Relaxed point defects in Ca2Pt4GaGe3 (P-4m2)

Each is one defect in a periodic cell, named by the atoms that it adds and removes. Nearby atoms may have rearranged, and its site needn't be the most stable one. Unless it was free, the lattice is the bulk crystal's, which may come from another functional.

One Pt vacancy (Ca10Ga5Ge15Pt19), relaxed in r2SCAN:
49
Lattice="-4.2228 -8.4455 0 -8.4455 4.2228 0 8.4455 4.2228 -10.45" pbc="T T T"
Pt -2.069 2.129 -10.446
Pt 4.237 4.209 -10.436
Ge 2.18 -4.225 -9.18
Ge -2.174 -0.016 -9.209
Ge 2.106 0.039 -9.058
Ge -2.113 4.225 -9.033
Ge 2.122 4.2 -9.021
Ca -0.004 -2.109 -7.874
Ca -4.226 2.13 -7.86
Ca -0.001 2.096 -7.836
Ca 4.221 2.125 -7.803
Ca -0.001 6.31 -7.849
Pt -6.318 0.04 -6.704
Pt -2.134 0.003 -6.743
Pt 2.09 -0.019 -6.596
Pt -2.096 4.194 -6.576
Pt 2.106 4.238 -6.553
Ga -6.32 -2.077 -5.28
Ge -4.213 0.012 -5.258
Ge -0.055 -0.006 -5.258
Ge 0.042 -4.164 -5.228
Ga -2.089 -2.056 -5.234
Ga 2.092 -2.125 -5.208
Ga -2.1 2.059 -5.222
Ga 2.071 2.096 -5.203
Ge -4.228 4.207 -5.224
Ge -0.002 4.174 -5.164
Pt -8.434 -2.096 -3.896
Pt -4.218 -2.086 -3.871
Pt -0.012 -2.07 -3.761
Pt -4.22 2.093 -3.834
Pt -0.019 2.05 -3.748
Ca -6.324 -4.223 -2.642
Ca -2.111 -4.218 -2.631
Ca -6.347 0.011 -2.62
Ca -2.138 -0.003 -2.558
Ca -6.319 4.223 -2.596
Ge -8.425 -2.08 -1.432
Ge -4.253 -2.142 -1.411
Ge -4.239 2.117 -1.382
Ge -4.215 -6.393 -1.277
Ge -8.466 2.162 -1.289
Pt -6.356 -6.298 -0.005
Pt -8.451 -4.195 -0.015
Pt -4.219 -4.249 0
Pt -6.336 -2.087 -0.009
Pt -2.155 -2.135 0
Pt -8.449 0.014 -0.001
Pt -6.342 2.058 -0.01

One Ca vacancy (Ca9Ga5Ge15Pt20), relaxed in r2SCAN:
49
Lattice="-4.2228 -8.4455 0 -8.4455 4.2228 0 8.4455 4.2228 -10.45" pbc="T T T"
Pt 0.011 0 -10.418
Pt 2.106 2.091 -10.443
Pt 6.34 2.107 -10.434
Pt -0.009 4.22 -10.444
Pt 4.235 4.224 -10.435
Pt 2.11 6.35 -10.443
Ge 2.149 -4.2 -9.053
Ge -2.136 0.032 -9.056
Ge 2.156 -0.041 -9.051
Ge -2.137 4.185 -9.054
Ge 2.112 4.219 -9.074
Ca -4.222 -2.111 -7.826
Ca 0.006 -2.114 -7.824
Ca -0.001 2.108 -7.825
Ca 4.226 2.106 -7.827
Pt -6.342 -0.02 -6.61
Pt -2.103 -0.02 -6.612
Pt 2.104 0.021 -6.606
Pt -2.1 4.244 -6.612
Pt 2.116 4.226 -6.623
Ge -4.222 0.013 -5.252
Ga -6.301 2.109 -5.269
Ga -2.15 2.112 -5.276
Ge -4.218 4.216 -5.252
Ge -4.216 -4.223 -5.225
Ge -0.001 -4.217 -5.219
Ga -6.337 -2.111 -5.202
Ga -2.117 -2.122 -5.216
Ge 0 0.001 -5.226
Ga 2.115 2.125 -5.217
Pt -8.449 -2.108 -3.82
Pt -4.222 -2.112 -3.823
Pt 0.013 -2.101 -3.836
Pt -4.221 2.114 -3.824
Pt -0.017 2.109 -3.847
Ca -6.342 -4.218 -2.626
Ca -2.111 -4.217 -2.619
Ca -6.33 0.003 -2.617
Ca -2.117 0.001 -2.63
Ca -6.33 4.226 -2.632
Ge -4.238 -6.329 -1.392
Ge -8.455 -2.116 -1.367
Ge -4.224 -2.098 -1.371
Ge -8.445 2.106 -1.38
Ge -4.228 2.117 -1.37
Pt -6.338 -6.343 -0.006
Pt -4.215 -4.214 -0.016
Pt -10.577 -2.116 -0.014
Pt 0.002 -0.003 -0.019
